Relaxed structures: Cu2In5GaP4S4

In Cu2In5GaP4S4, every Ga atom was replaced by Al, Sc or Tl. Each began in the structure of Cu2In5GaP4S4, and the atoms and the lattice relaxed within its symmetry.

Cu2In5GaP4S4 (I-42m), relaxed in HSE06 (VASP):
{"group": "I-42m", "cell": {"a": 5.708, "c": 22.466}, "sites": [["Cu", "4e", 0, 0, 0.248], ["Ga", "2a", 0, 0, 0], ["In", "2b", 0, 0, 0.5], ["In", "8h", 0, 0.5, 0.1301], ["P", "8i", 0.2379, 0.2379, 0.9376], ["S", "8i", 0.2468, 0.2468, 0.6955]]}

Cu2AlIn5P4S4 (I-42m), relaxed in PBEsol (VASP):
{"group": "I-42m", "cell": {"a": 5.671, "c": 22.271}, "sites": [["Al", "2a", 0, 0, 0], ["Cu", "4e", 0, 0, 0.2483], ["In", "2b", 0, 0, 0.5], ["In", "8h", 0, 0.5, 0.1315], ["P", "8i", 0.2375, 0.2375, 0.9369], ["S", "8i", 0.2473, 0.2473, 0.6988]]}

Cu2AlIn5P4S4 (I-42m), relaxed in r2SCAN (VASP):
{"group": "I-42m", "cell": {"a": 5.702, "c": 22.371}, "sites": [["Al", "2a", 0, 0, 0], ["Cu", "4e", 0, 0, 0.2479], ["In", "2b", 0, 0, 0.5], ["In", "8h", 0, 0.5, 0.1309], ["P", "8i", 0.237, 0.237, 0.9373], ["S", "8i", 0.2469, 0.2469, 0.6976]]}

Cu2ScIn5P4S4 (I-42m), relaxed in PBEsol (VASP):
{"group": "I-42m", "cell": {"a": 5.705, "c": 22.671}, "sites": [["Cu", "4e", 0, 0, 0.2514], ["In", "2b", 0, 0, 0.5], ["In", "8h", 0, 0.5, 0.1346], ["P", "8i", 0.2482, 0.2482, 0.9322], ["S", "8i", 0.2484, 0.2484, 0.2005], ["Sc", "2a", 0, 0, 0]]}

Cu2ScIn5P4S4 (I-42m), relaxed in r2SCAN (VASP):
{"group": "I-42m", "cell": {"a": 5.751, "c": 22.738}, "sites": [["Cu", "4e", 0, 0, 0.2511], ["In", "2b", 0, 0, 0.5], ["In", "8h", 0, 0.5, 0.1341], ["P", "8i", 0.249, 0.249, 0.9323], ["S", "8i", 0.2487, 0.2487, 0.1993], ["Sc", "2a", 0, 0, 0]]}

Cu2TlIn5P4S4 (I-42m), relaxed in PBEsol (VASP):
{"group": "I-42m", "cell": {"a": 5.757, "c": 22.438}, "sites": [["Cu", "4e", 0, 0, 0.2502], ["In", "2b", 0, 0, 0.5], ["In", "8h", 0, 0.5, 0.1348], ["P", "8i", 0.2463, 0.2463, 0.4315], ["S", "8i", 0.2494, 0.2494, 0.2007], ["Tl", "2a", 0, 0, 0]]}

Cu2TlIn5P4S4 (I-42m), relaxed in r2SCAN (VASP):
{"group": "I-42m", "cell": {"a": 5.789, "c": 22.56}, "sites": [["Cu", "4e", 0, 0, 0.2502], ["In", "2b", 0, 0, 0.5], ["In", "8h", 0, 0.5, 0.1343], ["P", "8i", 0.2461, 0.2461, 0.4317], ["S", "8i", 0.2494, 0.2494, 0.1994], ["Tl", "2a", 0, 0, 0]]}
